Relaxed structures from a DFT study of NH3 adsorbed on Mo(110) precovered with 12.5 CO per nm²

They can include metastable forms and reference structures, such as a clean host or a free molecule. Learned potentials proposed many of the starting structures, and made any amorphous part.

A slab (C14H3Mo64NO14), relaxed in rev-vdW-DF2 with the first 32 atoms held:
96
Lattice="10.9074 0 0 -3.6358 10.2836 0 0 0 27.5" pbc="T T F"
Mo 0 0 6
Mo 2.727 0 6
Mo 5.454 0 6
Mo 8.181 0 6
Mo -0.909 2.571 6
Mo 1.818 2.571 6
Mo 4.545 2.571 6
Mo 7.272 2.571 6
Mo -1.818 5.142 6
Mo 0.909 5.142 6
Mo 3.636 5.142 6
Mo 6.363 5.142 6
Mo -2.727 7.713 6
Mo 0 7.713 6
Mo 2.727 7.713 6
Mo 5.454 7.713 6
Mo 0.909 1.285 8.226
Mo 3.636 1.285 8.226
Mo 6.363 1.285 8.226
Mo 9.089 1.285 8.226
Mo 0 3.856 8.226
Mo 2.727 3.856 8.226
Mo 5.454 3.856 8.226
Mo 8.181 3.856 8.226
Mo -0.909 6.427 8.226
Mo 1.818 6.427 8.226
Mo 4.545 6.427 8.226
Mo 7.272 6.427 8.226
Mo -1.818 8.998 8.226
Mo 0.909 8.998 8.226
Mo 3.636 8.998 8.226
Mo 6.363 8.998 8.226
Mo 5.456 0.007 10.442
Mo -0.899 2.561 10.446
Mo 7.289 2.561 10.443
Mo -1.81 5.137 10.445
Mo 3.611 5.144 10.449
Mo 0.006 7.708 10.447
Mo 2.733 7.72 10.434
Mo 5.457 7.712 10.437
Mo -3.63 10.274 10.447
Mo -0.907 10.281 10.448
Mo 8.185 0.002 10.451
Mo 1.831 2.581 10.464
Mo 4.542 2.601 10.468
Mo 0.92 5.135 10.461
Mo 6.354 5.133 10.46
Mo -2.721 7.707 10.451
Mo 5.411 3.881 12.587
Mo 0.899 1.276 12.695
Mo 3.615 1.281 12.675
Mo 6.335 1.295 12.675
Mo 9.078 1.286 12.693
Mo 0.019 3.84 12.669
Mo 8.174 3.848 12.674
Mo -0.903 6.403 12.688
Mo 1.832 6.409 12.658
Mo 4.559 6.444 12.666
Mo 7.263 6.412 12.687
Mo -1.82 8.972 12.688
Mo 0.908 8.976 12.674
Mo 3.624 9.009 12.683
Mo 6.361 9.01 12.685
Mo 2.767 3.885 12.815
C 5.379 2.032 14.311
C 8.2 1.879 14.434
C 7.278 4.439 14.394
C 2.793 9.598 14.448
C 2.693 1.472 14.459
C 0.051 1.772 14.466
C -0.658 4.342 14.512
C 1.071 6.64 14.515
C -1.704 6.871 14.494
C 3.777 6.904 14.463
C 6.443 6.999 14.45
C 0.107 9.256 14.52
C -2.662 9.432 14.481
C 5.525 9.577 14.452
N 2.747 4.125 15.089
O 5.194 2.351 15.433
H 2.79 5.086 15.442
H 3.558 3.637 15.5
H 1.922 3.697 15.528
O 6.962 4.51 15.515
O 2.556 1.508 15.62
O -0.117 1.842 15.618
O 8.006 1.979 15.579
O -1.864 6.952 15.642
O 3.624 6.991 15.621
O 6.318 7.124 15.601
O -2.821 9.522 15.629
O 5.364 9.688 15.599
O 2.636 9.766 15.59
O -0.838 4.426 15.658
O 0.93 6.65 15.671
O -0.052 9.289 15.668

A slab (C14H3Mo64NO14), relaxed in rev-vdW-DF2 with the first 32 atoms held:
96
Lattice="10.9074 0 0 -3.6358 10.2836 0 0 0 27.5" pbc="T T F"
Mo 0 0 6
Mo 2.727 0 6
Mo 5.454 0 6
Mo 8.181 0 6
Mo -0.909 2.571 6
Mo 1.818 2.571 6
Mo 4.545 2.571 6
Mo 7.272 2.571 6
Mo -1.818 5.142 6
Mo 0.909 5.142 6
Mo 3.636 5.142 6
Mo 6.363 5.142 6
Mo -2.727 7.713 6
Mo 0 7.713 6
Mo 2.727 7.713 6
Mo 5.454 7.713 6
Mo 0.909 1.285 8.226
Mo 3.636 1.285 8.226
Mo 6.363 1.285 8.226
Mo 9.089 1.285 8.226
Mo 0 3.856 8.226
Mo 2.727 3.856 8.226
Mo 5.454 3.856 8.226
Mo 8.181 3.856 8.226
Mo -0.909 6.427 8.226
Mo 1.818 6.427 8.226
Mo 4.545 6.427 8.226
Mo 7.272 6.427 8.226
Mo -1.818 8.998 8.226
Mo 0.909 8.998 8.226
Mo 3.636 8.998 8.226
Mo 6.363 8.998 8.226
Mo 2.729 0.006 10.441
Mo 4.562 2.56 10.443
Mo 7.282 2.56 10.447
Mo 0.884 5.143 10.449
Mo 6.37 5.136 10.445
Mo -2.721 7.707 10.448
Mo 0.006 7.72 10.434
Mo 2.73 7.711 10.436
Mo -3.634 10.28 10.448
Mo 4.55 10.273 10.447
Mo 5.458 0.001 10.45
Mo -0.897 2.58 10.464
Mo 1.815 2.6 10.468
Mo -1.807 5.134 10.461
Mo 3.626 5.132 10.46
Mo 5.459 7.706 10.451
Mo 2.683 3.878 12.587
Mo 0.888 1.277 12.674
Mo 3.607 1.292 12.673
Mo 6.35 1.282 12.693
Mo 9.08 1.273 12.696
Mo 5.445 3.845 12.675
Mo 8.197 3.836 12.67
Mo -0.897 6.402 12.659
Mo 1.829 6.442 12.665
Mo 4.534 6.41 12.686
Mo 7.275 6.399 12.689
Mo -1.821 8.971 12.673
Mo 0.895 9.006 12.683
Mo 3.632 9.008 12.685
Mo 6.359 8.969 12.689
Mo 0.04 3.882 12.814
C 2.649 2.023 14.311
C 5.472 1.873 14.435
C 4.54 4.43 14.391
C 3.709 6.993 14.449
C 0.061 9.596 14.446
C -0.032 1.451 14.461
C 8.236 1.764 14.47
C 7.502 4.323 14.511
C -1.66 6.598 14.52
C 1.04 6.903 14.459
C 6.47 6.858 14.495
C -2.621 9.226 14.524
C 5.516 9.42 14.483
C 2.796 9.572 14.452
N 0.034 4.109 15.089
O 2.466 2.337 15.434
H 0.102 5.067 15.449
H 0.834 3.598 15.495
H -0.801 3.7 15.525
O 4.22 4.501 15.511
O -0.168 1.484 15.622
O 8.069 1.832 15.622
O 5.278 1.973 15.58
O 6.309 6.936 15.643
O 0.886 6.992 15.617
O 3.582 7.115 15.6
O 5.356 9.508 15.631
O 2.633 9.681 15.599
O -0.096 9.764 15.589
O 7.314 4.404 15.656
O -1.8 6.598 15.676
O -2.78 9.253 15.672

A slab (C14H3Mo64NO14), relaxed in rev-vdW-DF2 with the first 32 atoms held:
96
Lattice="10.9074 0 0 -3.6358 10.2836 0 0 0 27.5" pbc="T T F"
Mo 0 0 6
Mo 2.727 0 6
Mo 5.454 0 6
Mo 8.181 0 6
Mo -0.909 2.571 6
Mo 1.818 2.571 6
Mo 4.545 2.571 6
Mo 7.272 2.571 6
Mo -1.818 5.142 6
Mo 0.909 5.142 6
Mo 3.636 5.142 6
Mo 6.363 5.142 6
Mo -2.727 7.713 6
Mo 0 7.713 6
Mo 2.727 7.713 6
Mo 5.454 7.713 6
Mo 0.909 1.285 8.226
Mo 3.636 1.285 8.226
Mo 6.363 1.285 8.226
Mo 9.089 1.285 8.226
Mo 0 3.856 8.226
Mo 2.727 3.856 8.226
Mo 5.454 3.856 8.226
Mo 8.181 3.856 8.226
Mo -0.909 6.427 8.226
Mo 1.818 6.427 8.226
Mo 4.545 6.427 8.226
Mo 7.272 6.427 8.226
Mo -1.818 8.998 8.226
Mo 0.909 8.998 8.226
Mo 3.636 8.998 8.226
Mo 6.363 8.998 8.226
Mo 5.44 0.019 10.437
Mo 10.894 0.018 10.437
Mo 0.014 7.694 10.437
Mo 5.468 7.694 10.437
Mo -0.898 2.561 10.457
Mo 1.816 2.587 10.473
Mo 4.556 2.561 10.456
Mo 7.27 2.588 10.474
Mo 3.637 5.125 10.473
Mo 9.091 5.125 10.474
Mo 0.898 5.152 10.457
Mo 6.352 5.152 10.457
Mo -2.711 7.728 10.454
Mo 2.743 7.728 10.454
Mo -0.925 10.268 10.454
Mo 4.529 10.269 10.454
Mo 2.727 3.857 12.632
Mo 8.18 3.857 12.632
Mo -1.818 8.998 12.612
Mo 0.909 8.998 12.621
Mo 3.635 8.998 12.612
Mo 6.363 8.999 12.622
Mo 0.917 1.258 12.709
Mo 3.649 1.32 12.679
Mo 6.369 1.257 12.71
Mo 9.101 1.32 12.68
Mo 1.805 6.392 12.68
Mo 7.26 6.393 12.68
Mo -0.916 6.456 12.71
Mo 4.537 6.455 12.709
Mo -0.002 3.856 12.775
Mo 5.455 3.857 12.775
C 1.574 0.444 14.445
C 7.024 0.445 14.448
C 1.123 3.205 14.387
C 6.571 3.218 14.399
C -1.116 4.495 14.4
C 4.334 4.507 14.39
C -1.568 7.268 14.448
C 3.882 7.271 14.445
C 9.631 1.546 14.64
C 4.18 1.553 14.633
C 1.28 6.156 14.637
C 6.731 6.167 14.639
C 0.911 8.996 14.678
C 6.364 8.999 14.678
O 1.45 3.112 15.509
O 6.896 3.122 15.521
O -1.442 4.591 15.521
O 4.008 4.603 15.512
O 1.758 0.159 15.562
O 7.205 0.159 15.564
O -1.749 7.554 15.565
O 3.7 7.555 15.562
O 4.325 1.675 15.775
O 9.783 1.665 15.779
O 1.134 6.031 15.777
O 6.579 6.049 15.778
O 0.912 8.996 15.828
O 6.365 8.999 15.828
H 3.16 2.92 17.858
H 2.106 4.198 17.929
N 2.598 3.498 18.483
H 3.211 3.966 19.149

A slab (C14H3Mo64NO14), relaxed in rev-vdW-DF2 with the first 32 atoms held:
96
Lattice="10.9074 0 0 -3.6358 10.2836 0 0 0 27.5" pbc="T T F"
Mo 0 0 6
Mo 2.727 0 6
Mo 5.454 0 6
Mo 8.181 0 6
Mo -0.909 2.571 6
Mo 1.818 2.571 6
Mo 4.545 2.571 6
Mo 7.272 2.571 6
Mo -1.818 5.142 6
Mo 0.909 5.142 6
Mo 3.636 5.142 6
Mo 6.363 5.142 6
Mo -2.727 7.713 6
Mo 0 7.713 6
Mo 2.727 7.713 6
Mo 5.454 7.713 6
Mo 0.909 1.285 8.226
Mo 3.636 1.285 8.226
Mo 6.363 1.285 8.226
Mo 9.089 1.285 8.226
Mo 0 3.856 8.226
Mo 2.727 3.856 8.226
Mo 5.454 3.856 8.226
Mo 8.181 3.856 8.226
Mo -0.909 6.427 8.226
Mo 1.818 6.427 8.226
Mo 4.545 6.427 8.226
Mo 7.272 6.427 8.226
Mo -1.818 8.998 8.226
Mo 0.909 8.998 8.226
Mo 3.636 8.998 8.226
Mo 6.363 8.998 8.226
Mo 8.166 0.009 10.436
Mo -0.909 2.579 10.432
Mo 1.815 2.563 10.446
Mo 4.55 2.563 10.445
Mo 0.911 5.143 10.443
Mo 3.637 5.129 10.428
Mo 9.083 5.155 10.439
Mo 2.732 7.715 10.446
Mo -0.904 10.282 10.442
Mo 7.269 2.567 10.453
Mo 6.381 5.15 10.47
Mo -2.719 7.69 10.469
Mo 0.006 7.718 10.456
Mo 5.466 7.72 10.474
Mo 1.822 10.282 10.456
Mo 7.261 10.262 10.462
Mo 4.575 6.449 12.646
Mo 6.344 9.002 12.6
Mo 9.082 1.236 12.667
Mo 0.901 1.301 12.688
Mo 3.634 1.287 12.681
Mo 6.368 1.277 12.695
Mo 8.18 3.843 12.668
Mo -0.015 3.871 12.677
Mo 2.733 3.87 12.679
Mo 5.455 3.858 12.681
Mo -0.897 6.441 12.677
Mo 1.838 6.426 12.675
Mo -1.833 9.013 12.687
Mo 0.911 9.003 12.694
Mo 3.636 8.992 12.695
Mo 7.28 6.413 12.792
C -2.936 9.518 14.292
C -0.847 4.548 14.416
C 4.673 4.497 14.429
C 5.59 1.796 14.5
C 2.859 1.901 14.457
C 0.153 1.961 14.461
C 7.406 3.92 14.524
C 1.939 4.479 14.451
C 1.34 7.09 14.529
C -1.392 7.25 14.453
C 4.247 7.283 14.462
C 2.927 9.529 14.521
C 0.115 9.63 14.462
C 8.476 1.249 14.611
N 6.941 6.594 15.068
H 6.108 6.117 15.426
H 6.88 7.564 15.405
O 7.458 9.524 15.362
O 5.427 1.905 15.645
O 2.721 2.024 15.605
O 0.021 2.105 15.608
O 1.774 4.567 15.6
O 4.546 4.64 15.586
O -1.005 4.688 15.566
H 7.728 6.184 15.584
O -1.479 7.412 15.609
O 4.266 7.402 15.627
O -0.078 9.745 15.604
O 7.257 3.931 15.678
O 1.264 7.234 15.678
O 2.754 9.622 15.665
O 8.331 1.245 15.757

A slab (C14H3Mo64NO14), relaxed in rev-vdW-DF2 with the first 32 atoms held:
96
Lattice="10.9074 0 0 -3.6358 10.2836 0 0 0 27.5" pbc="T T F"
Mo 0 0 6
Mo 2.727 0 6
Mo 5.454 0 6
Mo 8.181 0 6
Mo -0.909 2.571 6
Mo 1.818 2.571 6
Mo 4.545 2.571 6
Mo 7.272 2.571 6
Mo -1.818 5.142 6
Mo 0.909 5.142 6
Mo 3.636 5.142 6
Mo 6.363 5.142 6
Mo -2.727 7.713 6
Mo 0 7.713 6
Mo 2.727 7.713 6
Mo 5.454 7.713 6
Mo 0.909 1.285 8.226
Mo 3.636 1.285 8.226
Mo 6.363 1.285 8.226
Mo 9.089 1.285 8.226
Mo 0 3.856 8.226
Mo 2.727 3.856 8.226
Mo 5.454 3.856 8.226
Mo 8.181 3.856 8.226
Mo -0.909 6.427 8.226
Mo 1.818 6.427 8.226
Mo 4.545 6.427 8.226
Mo 7.272 6.427 8.226
Mo -1.818 8.998 8.226
Mo 0.909 8.998 8.226
Mo 3.636 8.998 8.226
Mo 6.363 8.998 8.226
Mo 8.167 0.009 10.437
Mo -0.909 2.578 10.433
Mo 1.814 2.562 10.446
Mo 4.55 2.564 10.445
Mo 0.91 5.142 10.441
Mo 3.636 5.128 10.426
Mo 9.083 5.155 10.438
Mo 2.732 7.715 10.446
Mo -0.904 10.282 10.443
Mo 7.268 2.567 10.454
Mo 6.381 5.15 10.47
Mo -2.719 7.69 10.47
Mo 0.006 7.718 10.456
Mo 5.466 7.719 10.475
Mo 1.822 10.282 10.456
Mo 7.261 10.261 10.462
Mo 4.578 6.453 12.647
Mo 6.345 9.001 12.601
Mo 9.082 1.237 12.668
Mo 0.901 1.3 12.689
Mo 3.634 1.287 12.681
Mo 6.366 1.278 12.696
Mo 8.179 3.843 12.668
Mo -0.016 3.871 12.676
Mo 2.731 3.87 12.679
Mo 5.453 3.862 12.682
Mo -0.894 6.441 12.675
Mo 1.84 6.427 12.673
Mo -1.832 9.012 12.688
Mo 0.912 9.003 12.695
Mo 3.635 8.994 12.694
Mo 7.284 6.412 12.793
C -2.933 9.51 14.296
C -0.861 4.543 14.411
C 1.926 4.471 14.448
C 4.665 4.511 14.426
C 5.579 1.795 14.497
C 2.851 1.897 14.455
C 0.147 1.953 14.461
C 7.392 3.912 14.518
C 1.373 7.091 14.536
C -1.366 7.253 14.457
C 4.302 7.319 14.458
C 2.931 9.532 14.522
C 0.123 9.63 14.465
C 8.47 1.255 14.61
N 6.976 6.579 15.07
H 6.141 6.106 15.433
H 6.924 7.548 15.414
O 7.464 9.517 15.366
O 5.414 1.905 15.642
O 2.712 2.019 15.604
O 0.015 2.098 15.607
O 1.757 4.557 15.597
O -1.023 4.682 15.562
O 4.534 4.658 15.581
H 7.764 6.16 15.577
O -1.448 7.415 15.613
O 4.342 7.449 15.622
O -0.067 9.748 15.607
O 7.241 3.92 15.673
O 1.303 7.237 15.684
O 2.762 9.627 15.666
O 8.324 1.254 15.756
